Relaxed surfaces of OsIrEr2 (P4/mmm)

Miller indices refer to the conventional cell with roughly a = 3.4 Å, c = 6.7 Å. A slab's termination, or an adsorbate's site, needn't be the most stable one. Unless it was free, the lattice is the bulk crystal's, which may come from another functional.

A (210) slab (14 Er, 7 Ir and 7 Os atoms), relaxed in r2SCAN:
28
Lattice="6.7037 0 0 0 7.5228 0 0 0 25.812" pbc="T T F"
Er 5.256 6.968 7.721
Os 1.688 6.691 8.391
Ir 3.333 1.162 8.543
Er 1.812 3.775 8.976
Er 5.088 3.527 9.081
Ir 3.649 5.823 9.67
Os 6.642 5.922 9.788
Er 1.623 0.786 10.669
Er 5.012 0.703 10.76
Ir 3.386 3.038 11.292
Os 6.699 3.039 11.304
Er 1.689 5.264 12.063
Er 5.041 5.194 12.203
Os 0 0 12.906
Ir 3.352 0 12.906
Er 1.663 2.329 13.609
Er 5.015 2.258 13.749
Os 0.004 4.483 14.508
Ir 3.318 4.485 14.52
Er 5.08 6.737 15.143
Er 1.691 6.82 15.052
Os 0.062 1.601 16.024
Ir 3.054 1.7 16.142
Er 1.616 3.996 16.731
Er 4.892 3.748 16.836
Ir 3.371 6.361 17.269
Os 5.016 0.832 17.421
Er 1.448 0.555 18.091

A (210) slab (14 Er, 7 Ir and 7 Os atoms), relaxed in r2SCAN with the first 12 atoms held:
28
Lattice="6.7037 0 0 0 7.5228 0 0 0 25.0597" pbc="T T F"
Er 1.657 0.752 10.649
Er 5.047 0.752 10.649
Os 0 3.009 11.401
Ir 3.352 3.009 11.401
Er 1.657 5.266 12.154
Er 5.047 5.266 12.154
Os 0 0 12.906
Ir 3.352 0 12.906
Er 1.657 2.257 13.658
Er 5.047 2.257 13.658
Os 0 4.514 14.411
Ir 3.352 4.514 14.411
Er 1.671 7.008 7.682
Er 5.032 7.008 7.682
Os 0 1.438 8.484
Ir 3.352 1.489 8.517
Er 1.683 3.733 9.119
Er 5.021 3.733 9.119
Ir 3.352 5.999 9.728
Os 0 6.016 9.766
Er 1.723 6.84 15.153
Er 4.98 6.84 15.153
Os 0 1.486 15.793
Ir 3.352 1.502 15.804
Os 0 5.513 16.718
Er 1.72 3.441 16.797
Er 4.984 3.441 16.797
Ir 3.352 5.601 17.017

A (102) slab (28 Er, 14 Ir and 14 Os atoms), relaxed in r2SCAN:
56
Lattice="6.7286 0 0 0 9.4981 0 0 0 29.5539" pbc="T T F"
Er 1.69 0.397 7.496
Er 1.69 4.557 7.532
Er 5.054 4.977 7.531
Er 5.054 9.406 7.524
Os 0.472 7.237 7.725
Os 2.908 7.237 7.725
Ir 3.598 2.486 7.76
Ir 6.511 2.486 7.76
Ir 3.382 0.023 9.887
Ir 6.726 0.023 9.887
Os 0.002 4.806 9.926
Os 3.378 4.806 9.926
Er 1.69 2.424 10.024
Er 5.054 2.415 10.045
Er 5.054 7.153 9.996
Er 1.69 7.146 10.137
Er 5.054 4.737 12.341
Er 1.69 0.026 12.382
Er 5.054 0.016 12.374
Os 0.006 2.378 12.379
Os 3.374 2.378 12.379
Er 1.69 4.727 12.359
Ir 3.403 7.125 12.407
Ir 6.706 7.125 12.407
Er 1.69 2.328 14.733
Er 5.054 2.33 14.723
Ir 0.005 4.714 14.751
Ir 3.375 4.714 14.751
Er 1.69 7.1 14.769
Er 5.054 7.097 14.779
Os 0.006 9.463 14.751
Os 3.374 9.463 14.751
Ir 3.403 2.302 17.095
Ir 6.706 2.302 17.095
Er 1.69 4.701 17.143
Os 0.006 7.049 17.123
Os 3.374 7.049 17.123
Er 1.69 9.401 17.12
Er 5.054 9.412 17.128
Er 5.054 4.691 17.161
Er 1.69 2.281 19.365
Er 5.054 2.274 19.506
Er 1.69 7.003 19.478
Er 5.054 7.013 19.457
Os 0.002 4.621 19.576
Os 3.378 4.621 19.576
Ir 3.382 9.404 19.615
Ir 6.726 9.404 19.615
Ir 3.598 6.941 21.742
Ir 6.511 6.941 21.742
Os 0.472 2.19 21.777
Os 2.908 2.19 21.777
Er 5.054 0.022 21.978
Er 5.054 4.451 21.971
Er 1.69 4.87 21.97
Er 1.69 9.031 22.006

A (101) slab (20 Er, 10 Ir and 10 Os atoms), relaxed in r2SCAN with the first 16 atoms held:
40
Lattice="6.7286 0 0 0 7.5005 0 0 0 29.5542" pbc="T T F"
Er 1.682 5.209 12.133
Er 5.046 5.209 12.133
Os 0 2.973 12.894
Os 3.364 2.973 12.894
Er 1.682 0.738 13.654
Er 5.046 0.738 13.654
Ir 0 5.969 14.397
Ir 3.364 5.969 14.397
Er 1.682 3.7 15.14
Er 5.046 3.7 15.14
Os 0 1.464 15.9
Os 3.364 1.464 15.9
Er 1.682 6.729 16.661
Er 5.046 6.729 16.661
Ir 0 4.46 17.404
Ir 3.364 4.46 17.404
Er 1.682 3.597 7.696
Er 5.046 3.6 7.698
Ir 0.001 1.643 8.52
Ir 3.364 1.643 8.52
Er 1.682 6.805 9.072
Er 5.046 6.807 9.072
Os 0 4.546 9.769
Os 3.365 4.546 9.769
Er 1.682 2.269 10.691
Er 5.046 2.269 10.691
Ir 0 7.453 11.322
Ir 3.364 7.453 11.322
Er 1.682 2.142 18.072
Er 5.046 2.206 18.098
Os 3.591 7.482 19.242
Os 6.502 7.482 19.242
Er 5.046 4.954 19.691
Er 1.682 5.302 19.813
Ir 0.176 2.951 20.171
Ir 3.188 2.951 20.171
Er 1.682 1.125 21.475
Os 3.837 6.79 21.488
Os 6.256 6.79 21.488
Er 5.046 1.837 21.693

A (112) slab (28 Er, 14 Ir and 14 Os atoms), relaxed in r2SCAN with the first 20 atoms held:
56
Lattice="8.2205 0 0 0 9.5157 0 0 0 28.8598" pbc="T T F"
Er 5.441 0 12.479
Er 1.362 2.379 12.501
Er 5.441 4.758 12.479
Er 1.362 7.137 12.501
Os 2.713 0 13.46
Ir 6.823 2.379 13.46
Os 2.713 4.758 13.46
Ir 6.823 7.137 13.46
Er 8.205 0 14.441
Er 4.064 2.379 14.419
Er 8.205 4.758 14.441
Er 4.064 7.137 14.419
Ir 5.446 0 15.4
Os 1.336 2.379 15.4
Ir 5.446 4.758 15.4
Os 1.336 7.137 15.4
Er 2.687 0 16.359
Er 6.829 2.379 16.381
Er 2.687 4.758 16.359
Er 6.829 7.137 16.381
Ir 3.242 9.245 8.005
Os 6.254 2.414 8.245
Er 3.468 2.486 8.224
Er 0.134 0.045 8.53
Er 0.041 4.871 8.576
Er 4.108 6.8 8.555
Os 5.324 0.384 9.151
Os 5.56 4.426 9.459
Ir 1.406 7.154 9.543
Ir 1.197 2.462 9.61
Er 6.805 7.185 10.482
Er 2.715 4.729 10.59
Er 2.742 9.504 10.6
Er 6.895 2.353 10.773
Os 4.121 7.091 11.446
Ir 0.003 9.478 11.43
Os 4.091 2.391 11.455
Ir 8.185 4.838 11.452
Os 8.18 0.009 17.401
Ir 4.083 2.454 17.406
Os 8.147 4.714 17.417
Ir 4.045 7.1 17.431
Er 5.377 9.485 18.089
Er 1.333 2.347 18.273
Er 1.307 7.127 18.256
Er 5.466 4.81 18.374
Ir 2.851 0.082 19.256
Ir 2.643 4.775 19.316
Os 6.708 2.047 19.402
Os 6.954 7.525 19.717
Er 4.007 2.492 20.28
Er 8.162 4.421 20.306
Er 3.911 7.183 20.333
Os 6.008 0.036 20.615
Er 0.579 0.105 20.645
Ir 0.82 6.863 20.85

A (113) slab (28 Er, 14 Ir and 14 Os atoms), relaxed in r2SCAN:
56
Lattice="9.5157 0 0 2.3789 9.7915 0 0 0 26.681" pbc="T T F"
Ir 8.954 2.371 8.047
Er 7.35 9.154 8.089
Er 2.546 9.458 8.054
Er 2.318 2.666 8.282
Er 6.573 3.535 8.654
Os 2.28 5.349 8.739
Os 7.735 6.09 8.653
Os 9.555 4.574 9.111
Ir 7.168 0.604 9.226
Ir 2.539 0.182 9.293
Er 4.809 7.223 9.614
Er 9.747 7.565 9.709
Os 4.239 4.463 9.963
Er 4.714 1.619 10.507
Er 9.5 1.755 10.572
Ir 7.209 8.52 10.799
Ir 2.526 8.658 10.83
Er 7.224 5.661 11.269
Er 2.261 5.717 11.412
Os 2.393 2.809 11.629
Os 7.03 2.842 11.634
Er 4.79 9.722 12.137
Er 7.154 0.01 12.152
Ir 4.775 6.848 12.477
Ir 9.511 6.941 12.536
Er 4.746 3.995 12.91
Er 9.491 3.96 12.906
Os 4.758 1.122 13.341
Os 9.516 1.122 13.341
Er 7.149 8.04 13.771
Er 2.404 8.075 13.775
Ir 2.384 5.094 14.145
Ir 7.12 5.187 14.205
Er 2.362 2.233 14.529
Er 7.104 2.313 14.544
Os 4.865 9.193 15.047
Os 9.502 9.226 15.052
Er 9.634 6.318 15.269
Er 4.67 6.374 15.412
Ir 9.368 3.377 15.851
Ir 4.686 3.515 15.882
Er 9.531 0.488 16.109
Er 4.802 0.624 16.174
Os 7.656 7.572 16.718
Er 2.147 4.47 16.972
Er 7.085 4.812 17.067
Ir 6.977 2.061 17.388
Ir 2.347 1.64 17.455
Os 2.339 7.461 17.57
Os 9.615 6.686 17.942
Os 4.159 5.945 18.029
Er 5.322 8.5 18.027
Er 9.576 9.369 18.399
Er 9.349 2.577 18.627
Er 4.545 2.881 18.592
Ir 2.941 9.664 18.634
